Relaxed surfaces of LaSiI3Ca (P3m1)

Miller indices refer to the conventional cell with roughly a = 4.3 Å, c = 26.9 Å. A slab's termination, or an adsorbate's site, needn't be the most stable one. Unless it was free, the lattice is the bulk crystal's, which may come from another functional.

A (0001) slab (2 Ca, 6 I, 2 La and 2 Si atoms), relaxed in r2SCAN with the first 5 atoms held:
12
Lattice="4.3335 0 0 -2.1667 3.7529 0 0 0 38.9485" pbc="T T F"
I 2.167 1.251 15.288
Ca 0 2.502 17.134
I 0 0 18.981
I 0 2.502 22.749
La 0 0 24.904
I 2.167 1.251 7.82
Ca 0 0 9.665
I 0 2.502 11.511
Si 2.167 1.251 26.944
Si 0 2.502 26.944
La 0 0 28.983
I 0 2.502 31.138
